Relaxed structures from a DFT study of Ta(NtBu)(NEtMe)3 adsorbed on hydroxylated α-Al2O3(0001), with 15.3 bridging OH per nm²

They can include metastable forms and reference structures, such as a clean host or a free molecule. Learned potentials proposed many of the starting structures, and made any amorphous part.

The free adsorbate (C13H33N4Ta), relaxed in r2SCAN+rVV10:
51
C13H33N4Ta
Ta -0.424 0.481 0.193
C 0.198 -3.414 0.987
C 1.143 -2.299 0.523
C 2.2 -2.045 1.605
C 1.831 -2.72 -0.782
N 0.378 -1.109 0.289
H -0.285 -3.131 1.924
H 0.743 -4.347 1.145
H -0.578 -3.585 0.237
H 2.76 -2.957 1.826
H 1.721 -1.698 2.522
H 2.906 -1.281 1.276
H 2.487 -1.924 -1.137
H 2.428 -3.624 -0.634
H 1.085 -2.92 -1.553
C -3.418 -1.855 -0.696
C -3.041 -1.144 0.599
N -2.362 0.126 0.387
C -3.256 1.206 0.001
H -2.517 -2.062 -1.278
H -4.091 -1.254 -1.309
H -3.918 -2.802 -0.483
H -2.38 -1.787 1.182
H -3.942 -0.97 1.205
H -3.999 1.4 0.785
H -3.792 1.001 -0.933
H -2.697 2.137 -0.148
C 2.468 1.905 0.846
C 1.482 2.163 1.971
N 0.117 1.805 1.618
C -0.814 2.259 2.639
H 3.483 2.147 1.164
H 2.227 2.509 -0.031
H 2.452 0.854 0.546
H 1.796 1.615 2.874
H 1.511 3.231 2.238
H -0.785 3.353 2.739
H -1.835 1.966 2.395
H -0.573 1.835 3.625
C 2.079 0.816 -2.945
C 0.602 0.496 -2.736
N 0 1.207 -1.615
C -0.268 2.605 -1.908
H 2.474 0.257 -3.796
H 2.243 1.877 -3.142
H 2.652 0.542 -2.058
H 0.49 -0.574 -2.557
H 0.042 0.73 -3.654
H -0.987 2.714 -2.731
H -0.679 3.113 -1.031
H 0.642 3.152 -2.187

A slab (Al49C13H54N4O84Ta), relaxed in r2SCAN+rVV10 with the first 35 atoms held:
205
Lattice="12.5758 0 0 -6.2879 10.891 0 0 0 31" pbc="T T F"
Al 0.001 0 5
Al 8.085 1.556 5
Al 3.594 3.112 5
Al -0.897 4.668 5
Al 7.187 6.224 5
Al 2.696 7.78 5
Al -1.796 9.335 5
O 11.002 0.59 5.137
O 1.299 1.069 5.137
O 3.871 1.453 5.137
O 6.511 2.146 5.137
O 9.383 2.625 5.137
O -0.621 3.009 5.137
O 2.019 3.702 5.137
O 4.892 4.181 5.137
O 7.464 4.565 5.137
O -2.472 5.258 5.137
O 0.401 5.737 5.137
O 2.972 6.121 5.137
O 5.612 6.814 5.137
O -4.091 7.293 5.137
O -1.519 7.677 5.137
O 1.121 8.369 5.137
O 3.994 8.848 5.137
O 6.565 9.233 5.137
O -3.37 9.925 5.137
O -0.498 10.404 5.137
O 2.074 10.789 5.137
Al 5.391 1.038 6.002
Al 0.899 2.594 6.002
Al 8.984 4.149 6.002
Al 4.492 5.705 6.002
Al 0.001 7.261 6.002
Al -4.49 8.817 6.002
Al 3.594 10.373 6.002
Al 2.696 0.519 6.28
Al 10.78 2.075 6.28
Al 6.289 3.631 6.281
Al 1.797 5.187 6.281
Al -2.694 6.742 6.282
Al 5.391 8.298 6.281
Al 0.898 9.854 6.281
O 4.275 0.065 7.281
O 6.789 0.558 7.277
O 9.597 0.933 7.278
O -0.216 1.621 7.279
O 2.298 2.115 7.277
O 5.107 2.488 7.278
O 7.868 3.178 7.28
O 10.381 3.672 7.279
O 0.615 4.045 7.279
O 3.378 4.733 7.279
O 5.892 5.228 7.279
O 8.7 5.601 7.28
O -1.116 6.289 7.281
O 1.399 6.782 7.277
O 4.209 7.157 7.278
O 6.971 7.845 7.283
O -3.093 8.338 7.279
O -0.285 8.711 7.28
O 2.479 9.4 7.28
O 4.993 9.894 7.278
O -4.774 10.268 7.278
Al 0.003 -0.001 8.146
Al 8.085 1.555 8.15
Al 3.595 3.111 8.149
Al 2.695 7.777 8.149
Al -0.898 4.668 8.153
Al 7.19 6.223 8.154
Al -1.797 9.332 8.153
Al 5.386 1.035 8.61
Al 0.896 2.597 8.609
Al 8.983 4.153 8.614
Al 4.492 5.707 8.61
Al -0.007 7.262 8.614
Al -4.492 8.814 8.614
Al 3.59 10.372 8.61
O 8.36 0.119 9.463
O 11.184 0.479 9.465
O 1.112 0.968 9.462
O 3.869 1.677 9.463
O 6.693 2.031 9.467
O 9.195 2.519 9.464
O -0.623 3.232 9.46
O 2.206 3.589 9.465
O 4.706 4.075 9.463
O 7.463 4.789 9.465
O -2.291 5.145 9.479
O 0.214 5.632 9.464
O 2.975 6.344 9.461
O 5.797 6.702 9.471
O 8.299 7.188 9.474
O -1.528 7.897 9.467
O 1.308 8.256 9.462
O 3.809 8.745 9.466
O 6.565 9.457 9.464
O -3.19 9.814 9.471
O -0.685 10.297 9.464
Al 2.695 0.518 10.382
Al 10.778 2.075 10.379
Al 6.289 3.629 10.38
Al 1.799 5.186 10.381
Al -2.696 6.74 10.421
Al 5.392 8.297 10.387
Al 0.899 9.849 10.384
Al 12.549 0.022 10.711
Al 8.061 1.572 10.721
Al 3.572 3.133 10.719
Al -0.917 4.688 10.724
Al 7.169 6.244 10.726
Al 2.675 7.8 10.718
Al -1.817 9.347 10.725
O -0.267 8.868 11.546
O 6.936 0.44 11.611
H 4.835 0.602 11.63
O 9.603 1.099 11.567
O -0.423 1.542 11.626
O 2.454 1.998 11.618
H 0.326 2.163 11.642
O 5.113 2.655 11.568
O 7.661 3.097 11.619
O -2.039 3.547 11.61
H 8.412 3.715 11.643
O 0.632 4.206 11.553
O 3.174 4.653 11.629
O 6.032 5.112 11.603
O 8.697 5.781 11.595
O -1.316 6.201 11.638
O 1.556 6.665 11.603
O 4.215 7.327 11.574
O 6.764 7.77 11.633
O -2.942 8.232 11.62
O 2.273 9.32 11.629
O 5.142 9.781 11.611
H 3.025 9.936 11.65
O -4.78 10.453 11.578
O -2.209 10.881 11.619
H 3.928 5.266 11.651
H -0.573 6.828 11.659
H 7.527 8.374 11.654
H 7.33 0.139 12.434
H 2.881 1.711 12.43
H -1.625 3.231 12.417
H 6.423 4.824 12.431
H 1.96 6.368 12.422
H 5.556 9.492 12.427
H 9.771 1.364 12.471
H 5.28 2.923 12.47
H 0.814 4.437 12.464
H 8.83 6.053 12.51
H 4.356 7.62 12.473
H -2.617 8.01 12.501
H -0.088 9.054 12.467
H -4.69 10.817 12.459
H -3.172 10.238 13.619
H 7.708 4.242 13.828
H -0.761 4.323 13.875
H 6.608 6.524 13.92
H -0.963 10.138 13.936
H 9.44 4.294 14.016
H 0.638 6.424 14.002
H -4.316 9.165 14.423
C 8.504 4.516 14.532
H -0.213 8.658 14.574
C -3.37 9.703 14.555
H 0.54 3.391 14.661
C -0.354 3.997 14.834
H 1.938 5.473 14.772
N 8.451 5.951 14.806
N -2.277 8.767 14.807
C -0.972 9.42 14.77
C 7.085 6.454 14.906
C 1.038 6.069 14.955
H -1.103 3.379 15.334
H 7.069 7.465 15.329
H -3.503 10.437 15.363
H 8.382 2.595 15.526
H 6.465 5.83 15.563
H 1.313 6.939 15.555
C -0.039 5.243 15.67
Ta -2.697 7.027 15.717
C 8.384 3.657 15.785
N -1.231 6.033 15.779
H 0.358 10.634 15.98
C -0.618 10.149 16.064
H 4.934 0.029 16.3
H 7.463 3.869 16.332
H 9.228 3.851 16.452
H -4.532 8.862 16.947
H -0.584 9.443 16.897
H 1.356 4.231 16.993
C 0.447 4.834 17.063
H -0.319 4.247 17.573
N -3.197 7.371 17.612
H 0.663 5.719 17.664
C -4.219 8.369 17.874
H 7.454 7.946 18.332
H -3.839 9.157 18.539
H -1.754 6.229 18.554
H 8.661 5.001 18.821
C -2.665 6.765 18.823
C 8.941 5.805 19.505
H -2.38 7.559 19.531
H 8.029 6.309 19.829
H 9.403 5.361 20.389

A slab (Al49C13H54N4O84Ta), relaxed in r2SCAN+rVV10 with the first 35 atoms held:
205
Lattice="12.5758 0 0 -6.2879 10.891 0 0 0 31" pbc="T T F"
Al 0.001 0 5
Al 8.085 1.556 5
Al 3.594 3.112 5
Al -0.897 4.668 5
Al 7.187 6.224 5
Al 2.696 7.78 5
Al -1.796 9.335 5
O 11.002 0.59 5.137
O 1.299 1.069 5.137
O 3.871 1.453 5.137
O 6.511 2.146 5.137
O 9.383 2.625 5.137
O -0.621 3.009 5.137
O 2.019 3.702 5.137
O 4.892 4.181 5.137
O 7.464 4.565 5.137
O -2.472 5.258 5.137
O 0.401 5.737 5.137
O 2.972 6.121 5.137
O 5.612 6.814 5.137
O -4.091 7.293 5.137
O -1.519 7.677 5.137
O 1.121 8.369 5.137
O 3.994 8.848 5.137
O 6.565 9.233 5.137
O -3.37 9.925 5.137
O -0.498 10.404 5.137
O 2.074 10.789 5.137
Al 5.391 1.038 6.002
Al 0.899 2.594 6.002
Al 8.984 4.149 6.002
Al 4.492 5.705 6.002
Al 0.001 7.261 6.002
Al -4.49 8.817 6.002
Al 3.594 10.373 6.002
Al 2.696 0.519 6.281
Al 10.78 2.075 6.282
Al 6.289 3.631 6.281
Al 1.797 5.187 6.281
Al -2.694 6.742 6.281
Al 5.39 8.299 6.281
Al 0.899 9.854 6.28
O 4.276 0.066 7.28
O 6.79 0.559 7.278
O 9.598 0.933 7.279
O -0.217 1.622 7.281
O 2.297 2.115 7.278
O 5.106 2.49 7.278
O 7.869 3.177 7.281
O 10.382 3.671 7.279
O 0.614 4.044 7.28
O 3.376 4.733 7.281
O 5.89 5.227 7.278
O 8.7 5.601 7.279
O -1.115 6.289 7.281
O 1.399 6.783 7.279
O 4.207 7.156 7.279
O 6.97 7.844 7.279
O -3.092 8.338 7.278
O -0.283 8.712 7.279
O 2.478 9.401 7.28
O 4.992 9.895 7.278
O -4.774 10.268 7.278
Al 7.188 6.222 8.149
Al 8.087 1.555 8.15
Al 3.594 3.11 8.15
Al -0.897 4.666 8.153
Al 2.696 7.779 8.152
Al -1.795 9.334 8.151
Al -6.287 10.89 8.151
Al 5.388 1.037 8.61
Al 0.893 2.594 8.614
Al 8.982 4.148 8.611
Al 4.487 5.707 8.611
Al -0.002 7.261 8.612
Al -4.493 8.819 8.61
Al 3.592 10.374 8.612
O 8.362 0.12 9.465
O 11.183 0.478 9.472
O 1.113 0.963 9.463
O 3.872 1.678 9.463
O 6.693 2.033 9.465
O 9.199 2.518 9.468
O -0.626 3.231 9.469
O 2.202 3.59 9.469
O 4.705 4.077 9.466
O 7.463 4.791 9.462
O -2.292 5.146 9.472
O 0.211 5.633 9.467
O 2.969 6.343 9.466
O 5.795 6.702 9.467
O 8.299 7.191 9.465
O -1.52 7.9 9.466
O 1.304 8.257 9.47
O 3.804 8.742 9.463
O 6.563 9.455 9.457
O -3.182 9.813 9.465
O -0.683 10.299 9.466
Al 2.699 0.518 10.381
Al 10.779 2.07 10.406
Al 6.288 3.63 10.38
Al 1.795 5.186 10.389
Al -2.693 6.743 10.385
Al 5.388 8.297 10.382
Al 0.899 9.853 10.387
Al 12.557 0.018 10.721
Al 8.065 1.571 10.719
Al 3.571 3.132 10.721
Al -0.925 4.684 10.725
Al 7.162 6.247 10.718
Al 2.673 7.801 10.724
Al -1.816 9.357 10.723
O -4.758 10.426 11.549
O 6.934 0.446 11.607
O 9.595 1.111 11.595
O -0.42 1.534 11.63
O 2.448 1.996 11.602
O 5.114 2.661 11.575
O 7.669 3.109 11.602
O -2.043 3.555 11.622
H 8.432 3.712 11.595
O 0.618 4.217 11.566
O 3.17 4.652 11.633
O 6.039 5.113 11.609
O 8.703 5.776 11.573
O -1.321 6.209 11.634
O 1.55 6.668 11.617
H -0.565 6.821 11.65
O 4.213 7.325 11.572
O 6.762 7.766 11.627
O -2.938 8.223 11.617
H 7.511 8.386 11.645
O -0.276 8.88 11.571
O 2.273 9.325 11.628
O 5.139 9.774 11.593
H 3.023 9.946 11.646
O -2.218 10.877 11.63
H 4.824 0.6 11.656
H 0.327 2.156 11.657
H 3.921 5.269 11.654
H 7.326 0.158 12.435
H 2.834 1.703 12.431
H 6.437 4.833 12.436
H 1.956 6.38 12.438
H -2.52 7.934 12.432
H 5.52 9.478 12.423
H 9.728 1.409 12.5
H 5.252 2.958 12.474
H -1.675 3.285 12.47
H 0.749 4.508 12.468
H 8.856 6.087 12.465
H 4.371 7.6 12.476
H -0.102 9.143 12.475
H -4.556 10.615 12.464
H 8.518 4.158 13.628
H 7.365 2.128 13.742
H 1.483 3.284 13.84
H 6.435 10.414 13.816
H 0.769 1.693 13.952
H 3.997 9.425 13.973
H 2.222 10.825 14.179
C 1.01 2.581 14.538
H -0.072 5.182 14.453
H 6.909 8.83 14.478
C 8.893 3.989 14.642
C 7.765 1.889 14.736
H 9.85 4.518 14.711
C 6.625 9.855 14.733
H 4.628 8.002 14.841
H 0.558 10.84 14.801
C 7.841 0.388 14.914
N 9.048 2.561 14.899
N -0.239 3.146 15.044
C 4.273 9.031 14.954
H 2.915 1.795 15.217
H -5.116 10.336 15.248
H 8.193 4.455 15.354
C -0.114 4.561 15.362
H 7.054 2.307 15.47
C 2.005 2.231 15.64
H 3.373 9.017 15.571
C 5.361 9.898 15.602
N 11.213 0.373 15.706
Ta 10.794 2.101 15.786
H 8.222 0.121 15.902
H -0.966 4.916 15.95
H 0.782 4.769 15.959
H 2.299 3.11 16.217
H 1.563 1.505 16.328
H 6.017 8.312 16.935
C 5.679 9.349 16.997
H 9.681 4.345 17.256
H 6.467 9.942 17.466
H 4.792 9.388 17.633
N 10.608 2.509 17.723
C 9.94 3.734 18.126
H 11.732 0.96 18.526
H 9.367 0.217 18.608
H 9.004 3.544 18.664
C 10.955 1.653 18.849
H -1.992 4.344 18.776
C 9.771 0.86 19.393
H 8.971 1.513 19.744
H -1.189 2.271 19.651
H 10.08 0.23 20.23

A slab (Al49C13H54N4O84Ta), relaxed in r2SCAN+rVV10 with the first 35 atoms held:
205
Lattice="12.5758 0 0 -6.2879 10.891 0 0 0 31" pbc="T T F"
Al 0.001 0 5
Al 8.085 1.556 5
Al 3.594 3.112 5
Al -0.897 4.668 5
Al 7.187 6.224 5
Al 2.696 7.78 5
Al -1.796 9.335 5
O 11.002 0.59 5.137
O 1.299 1.069 5.137
O 3.871 1.453 5.137
O 6.511 2.146 5.137
O 9.383 2.625 5.137
O -0.621 3.009 5.137
O 2.019 3.702 5.137
O 4.892 4.181 5.137
O 7.464 4.565 5.137
O -2.472 5.258 5.137
O 0.401 5.737 5.137
O 2.972 6.121 5.137
O 5.612 6.814 5.137
O -4.091 7.293 5.137
O -1.519 7.677 5.137
O 1.121 8.369 5.137
O 3.994 8.848 5.137
O 6.565 9.233 5.137
O -3.37 9.925 5.137
O -0.498 10.404 5.137
O 2.074 10.789 5.137
Al 5.391 1.038 6.002
Al 0.899 2.594 6.002
Al 8.984 4.149 6.002
Al 4.492 5.705 6.002
Al 0.001 7.261 6.002
Al -4.49 8.817 6.002
Al 3.594 10.373 6.002
Al 2.696 0.519 6.282
Al 10.78 2.075 6.281
Al 6.289 3.631 6.281
Al 1.797 5.187 6.28
Al -2.694 6.743 6.281
Al 5.391 8.299 6.281
Al 0.899 9.854 6.28
O 4.275 0.065 7.282
O 6.789 0.559 7.278
O 9.598 0.933 7.278
O -0.215 1.621 7.281
O 2.297 2.115 7.278
O 5.106 2.489 7.28
O 7.867 3.177 7.282
O 10.381 3.671 7.277
O 0.615 4.045 7.277
O 3.376 4.733 7.28
O 5.891 5.227 7.279
O 8.698 5.601 7.279
O -1.115 6.289 7.279
O 1.399 6.783 7.278
O 4.208 7.156 7.279
O 6.97 7.845 7.281
O -3.092 8.339 7.279
O -0.283 8.713 7.279
O 2.479 9.401 7.28
O 4.993 9.894 7.279
O -4.774 10.268 7.28
Al -0.896 4.667 8.147
Al 0.002 0 8.154
Al 8.086 1.554 8.15
Al 3.593 3.11 8.152
Al 7.187 6.223 8.152
Al 2.697 7.778 8.15
Al -1.795 9.335 8.152
Al 5.384 1.04 8.613
Al 0.896 2.592 8.612
Al 8.979 4.151 8.611
Al 4.488 5.705 8.612
Al -0.002 7.262 8.609
Al -4.492 8.82 8.613
Al 3.594 10.374 8.61
O 8.364 0.121 9.462
O 11.188 0.479 9.466
O 1.113 0.964 9.469
O 3.864 1.674 9.465
O 6.694 2.032 9.473
O 9.196 2.52 9.465
O -0.625 3.233 9.459
O 2.2 3.59 9.467
O 4.704 4.076 9.464
O 7.462 4.789 9.467
O -2.29 5.149 9.464
O 0.212 5.633 9.461
O 2.969 6.343 9.464
O 5.796 6.702 9.47
O 8.298 7.19 9.469
O -1.517 7.901 9.464
O 1.305 8.257 9.467
O 3.806 8.741 9.463
O 6.565 9.456 9.466
O -3.186 9.812 9.475
O -0.682 10.301 9.466
Al 2.693 0.515 10.407
Al 10.783 2.073 10.385
Al 6.286 3.63 10.389
Al 1.795 5.183 10.386
Al -2.693 6.742 10.382
Al 5.389 8.299 10.385
Al 0.904 9.852 10.377
Al 12.562 0.02 10.727
Al 8.066 1.58 10.721
Al 3.567 3.125 10.721
Al -0.924 4.686 10.713
Al 7.163 6.247 10.725
Al 2.673 7.795 10.722
Al -1.814 9.359 10.722
O 6.964 0.432 11.622
O 9.607 1.105 11.572
O -0.421 1.546 11.624
O 2.446 2.002 11.616
H 0.339 2.154 11.642
O 5.111 2.652 11.559
O 7.661 3.098 11.633
O -2.056 3.559 11.595
O 0.615 4.217 11.561
O 3.172 4.651 11.629
O 6.038 5.113 11.613
H 3.924 5.267 11.644
O 8.705 5.773 11.573
O -1.316 6.207 11.631
O 1.545 6.666 11.609
H -0.557 6.814 11.644
O 4.214 7.32 11.568
O 6.761 7.771 11.633
O -2.924 8.216 11.62
H 7.502 8.4 11.649
O -0.271 8.882 11.571
O 2.281 9.319 11.628
O 5.125 9.784 11.591
H 3.045 9.922 11.637
O -4.769 10.442 11.588
O -2.215 10.873 11.635
H 4.809 0.616 11.658
H 8.416 3.713 11.651
H 7.436 0.102 12.392
H -1.686 3.305 12.443
H 6.433 4.82 12.438
H 1.925 6.385 12.445
H -2.472 7.899 12.407
H 5.494 9.521 12.437
H 9.771 1.386 12.472
H 2.81 1.741 12.469
H 5.217 2.939 12.465
H 0.739 4.519 12.461
H 8.863 6.056 12.473
H 4.386 7.574 12.474
H -0.111 9.181 12.466
H -4.588 10.717 12.496
H 5.988 1.197 13.657
H -0.194 2.998 13.779
H -3.913 8.876 13.847
H 1.91 4.644 13.945
H -0.065 0.477 14.028
H 6.464 9.617 14.037
H 5.833 3.442 14.192
H 4.158 4.009 14.207
H -1.182 4.286 14.526
C 5.52 1.068 14.639
H 0.752 5.827 14.631
C -5.929 10.541 14.606
H 5.145 0.04 14.663
C -0.529 3.43 14.724
N -4.479 10.719 14.708
N 4.432 2.021 14.826
C 4.889 3.41 14.759
C -3.786 9.437 14.782
C 1.433 5.002 14.863
H -2.708 9.579 14.914
H -1.1 2.665 15.256
H 6.294 1.163 15.414
H 2.229 5.38 15.51
Ta 2.72 1.372 15.636
C 0.693 3.847 15.554
H -4.14 8.816 15.617
N 1.58 2.727 15.658
H 4.88 10.233 15.826
H 5.526 5.045 16.037
C 5.947 10.432 15.957
C 5.136 4.028 16.13
H -0.23 0.476 16.512
H 6.37 9.626 16.561
H 5.854 3.436 16.703
H 4.201 4.066 16.694
H -0.416 5.157 16.888
C 0.243 4.287 16.951
H -1.689 10.526 16.966
H -0.298 3.479 17.447
N 3.004 0.887 17.545
H 1.109 4.549 17.563
C 4.114 0.01 17.874
H 1.328 1.773 18.377
H -2.511 10.026 18.446
H 4.894 0.516 18.457
C 2.279 1.36 18.715
H 3.232 3.289 18.89
H 2.047 0.503 19.364
C 3.027 2.42 19.518
H 3.977 2.046 19.902
H 2.429 2.745 20.372

A slab (Al49C13H54N4O84Ta), relaxed in r2SCAN+rVV10 with the first 35 atoms held:
205
Lattice="12.5758 0 0 -6.2879 10.891 0 0 0 31" pbc="T T F"
Al 0.001 0 5
Al 8.085 1.556 5
Al 3.594 3.112 5
Al -0.897 4.668 5
Al 7.187 6.224 5
Al 2.696 7.78 5
Al -1.796 9.335 5
O 11.002 0.59 5.137
O 1.299 1.069 5.137
O 3.871 1.453 5.137
O 6.511 2.146 5.137
O 9.383 2.625 5.137
O -0.621 3.009 5.137
O 2.019 3.702 5.137
O 4.892 4.181 5.137
O 7.464 4.565 5.137
O -2.472 5.258 5.137
O 0.401 5.737 5.137
O 2.972 6.121 5.137
O 5.612 6.814 5.137
O -4.091 7.293 5.137
O -1.519 7.677 5.137
O 1.121 8.369 5.137
O 3.994 8.848 5.137
O 6.565 9.233 5.137
O -3.37 9.925 5.137
O -0.498 10.404 5.137
O 2.074 10.789 5.137
Al 5.391 1.038 6.002
Al 0.899 2.594 6.002
Al 8.984 4.149 6.002
Al 4.492 5.705 6.002
Al 0.001 7.261 6.002
Al -4.49 8.817 6.002
Al 3.594 10.373 6.002
Al 2.695 0.519 6.281
Al 10.78 2.075 6.281
Al 6.289 3.631 6.28
Al 1.797 5.187 6.282
Al -2.694 6.743 6.281
Al 5.39 8.299 6.282
Al 0.899 9.854 6.281
O 4.274 0.066 7.28
O 6.789 0.559 7.276
O 9.598 0.933 7.279
O -0.216 1.621 7.282
O 2.297 2.115 7.279
O 5.105 2.49 7.279
O 7.869 3.177 7.279
O 10.383 3.671 7.279
O 0.615 4.045 7.28
O 3.377 4.733 7.281
O 5.891 5.226 7.277
O 8.701 5.601 7.278
O -1.114 6.288 7.281
O 1.399 6.782 7.279
O 4.207 7.156 7.28
O 6.97 7.845 7.281
O -3.092 8.339 7.278
O -0.283 8.712 7.278
O 2.479 9.4 7.282
O 4.991 9.894 7.279
O -4.775 10.268 7.279
Al 8.086 1.554 8.149
Al 7.188 6.221 8.147
Al -1.795 9.335 8.149
Al 3.593 3.111 8.151
Al -0.896 4.666 8.152
Al 2.695 7.777 8.154
Al -6.288 10.889 8.153
Al 5.387 1.039 8.61
Al 0.896 2.593 8.613
Al 8.983 4.149 8.61
Al 4.488 5.707 8.611
Al -0.002 7.262 8.611
Al -4.495 8.819 8.611
Al 3.59 10.371 8.613
O 8.358 0.12 9.461
O 11.185 0.476 9.47
O 1.112 0.964 9.469
O 3.869 1.678 9.465
O 6.695 2.037 9.461
O 9.197 2.52 9.466
O -0.623 3.232 9.467
O 2.202 3.589 9.469
O 4.706 4.077 9.466
O 7.465 4.788 9.46
O -2.288 5.144 9.47
O 0.213 5.632 9.469
O 2.969 6.343 9.466
O 5.795 6.699 9.47
O 8.301 7.187 9.462
O -1.522 7.9 9.462
O 1.304 8.256 9.468
O 3.807 8.74 9.47
O 6.562 9.456 9.464
O -3.19 9.814 9.469
O -0.687 10.3 9.46
Al 2.694 0.52 10.39
Al 10.78 2.072 10.389
Al 6.291 3.63 10.379
Al 1.796 5.185 10.392
Al -2.692 6.742 10.384
Al 5.388 8.295 10.392
Al 0.897 9.853 10.386
Al 12.553 0.018 10.725
Al 8.062 1.574 10.718
Al 3.573 3.134 10.722
Al -0.921 4.685 10.725
Al 7.17 6.245 10.713
Al 2.675 7.796 10.728
Al -1.823 9.358 10.717
O 6.919 0.451 11.588
H 4.826 0.599 11.64
O 9.603 1.099 11.564
O -0.424 1.54 11.63
O 2.449 2.002 11.614
O 5.116 2.661 11.567
O 7.665 3.095 11.629
O -2.046 3.555 11.616
H 8.426 3.701 11.648
O 0.62 4.21 11.573
O 3.169 4.655 11.624
O 6.061 5.107 11.615
H 3.904 5.292 11.632
O 8.709 5.77 11.569
O -1.317 6.213 11.627
O 1.547 6.667 11.611
H -0.561 6.827 11.625
O 4.215 7.32 11.58
O 6.773 7.771 11.611
O -2.94 8.223 11.614
H 7.522 8.391 11.637
O -0.283 8.886 11.562
O 2.269 9.322 11.624
O 5.139 9.776 11.61
H 3.025 9.933 11.644
O -4.769 10.435 11.571
O -2.219 10.879 11.629
H 0.33 2.154 11.655
H 2.848 1.711 12.437
H -1.648 3.258 12.438
H 6.507 4.785 12.403
H -2.529 7.934 12.433
H 5.519 9.467 12.436
H 7.253 0.216 12.456
H 9.758 1.341 12.476
H 5.291 2.914 12.473
H 0.797 4.479 12.475
H 8.874 6.037 12.473
H 1.908 6.426 12.469
H 4.353 7.523 12.509
H -0.131 9.165 12.464
H -4.612 10.687 12.481
H 4.682 4.987 13.697
H 6.426 6.705 13.676
H 0.016 7.178 13.748
H 2.257 10.635 13.743
H 1.088 8.557 13.934
H 11.015 0.106 14.002
H 5.968 9.049 14.418
H 8.347 1.349 14.504
C 0.534 7.798 14.492
C 8.398 0.271 14.689
C 6.212 6.932 14.728
H 7.637 8.539 14.716
H 0.609 5.101 14.818
C 4.529 5.233 14.753
H -1.157 9.113 14.823
C 10.858 0.484 15.015
H 10.805 1.576 14.965
H 3.484 4.988 14.968
N 4.815 6.64 15.014
C 6.595 8.369 14.997
H 1.161 10.841 15.125
N 1.514 6.978 15.196
H 6.841 6.263 15.341
H 5.164 4.575 15.366
C -0.495 8.462 15.403
H 11.721 0.212 15.626
C 3.279 10.806 15.617
C 0.955 5.72 15.66
N 3.355 9.374 15.733
Ta 3.289 7.601 15.893
H -1.123 7.728 15.912
H 6.464 8.632 16.05
H 1.694 5.135 16.213
H 0.005 9.069 16.162
H 0.102 5.864 16.335
H 9.261 1.617 16.934
C 9.335 0.529 17.002
H 8.408 0.145 17.433
H 3.809 5.191 17.425
H 10.158 0.277 17.673
N 3.379 7.214 17.842
C 3.736 5.875 18.276
H 2.696 9.018 18.607
H 5.174 9.151 18.62
H 4.708 5.844 18.786
C 3.286 8.164 18.941
H 2.983 5.466 18.963
C 4.642 8.655 19.435
H 2.734 7.699 19.772
H 5.263 7.835 19.798
H 4.521 9.369 20.253

The free adsorbate (C13H33N4Ta), relaxed in r2SCAN+rVV10:
51
C13H33N4Ta
Ta -0.321 0.381 -0.181
C 3.506 -0.592 -0.759
C 2.313 -1.451 -0.322
C 2.09 -2.573 -1.344
C 2.599 -2.062 1.055
N 1.137 -0.635 -0.248
H 3.316 -0.158 -1.743
H 4.418 -1.191 -0.815
H 3.666 0.22 -0.048
H 2.973 -3.211 -1.42
H 1.882 -2.148 -2.328
H 1.24 -3.19 -1.048
H 1.749 -2.663 1.384
H 3.485 -2.701 1.021
H 2.769 -1.272 1.789
C 1.602 3.978 -0.695
C 1.298 2.704 -1.477
N 0.018 2.102 -1.138
C -1.12 2.867 -1.615
H 1.591 3.774 0.378
H 0.876 4.766 -0.9
H 2.589 4.363 -0.962
H 2.078 1.967 -1.282
H 1.324 2.924 -2.557
H -1.051 3.047 -2.698
H -1.217 3.842 -1.12
H -2.054 2.322 -1.444
C -1.938 -3.123 -0.952
C -1.722 -1.87 -1.795
N -1.813 -0.633 -1.032
C -3.178 -0.258 -0.709
H -1.84 -4.022 -1.564
H -2.929 -3.139 -0.495
H -1.193 -3.164 -0.154
H -0.733 -1.915 -2.255
H -2.455 -1.843 -2.614
H -3.698 -1.025 -0.122
H -3.201 0.659 -0.111
H -3.767 -0.072 -1.618
C -1.419 -0.866 3.533
C -0.325 -0.003 2.911
N -0.762 0.73 1.733
C -1.639 1.845 2.042
H -1.032 -1.413 4.394
H -2.264 -0.266 3.876
H -1.789 -1.588 2.802
H 0.512 -0.639 2.619
H 0.054 0.706 3.663
H -1.164 2.536 2.753
H -1.864 2.424 1.141
H -2.597 1.528 2.473
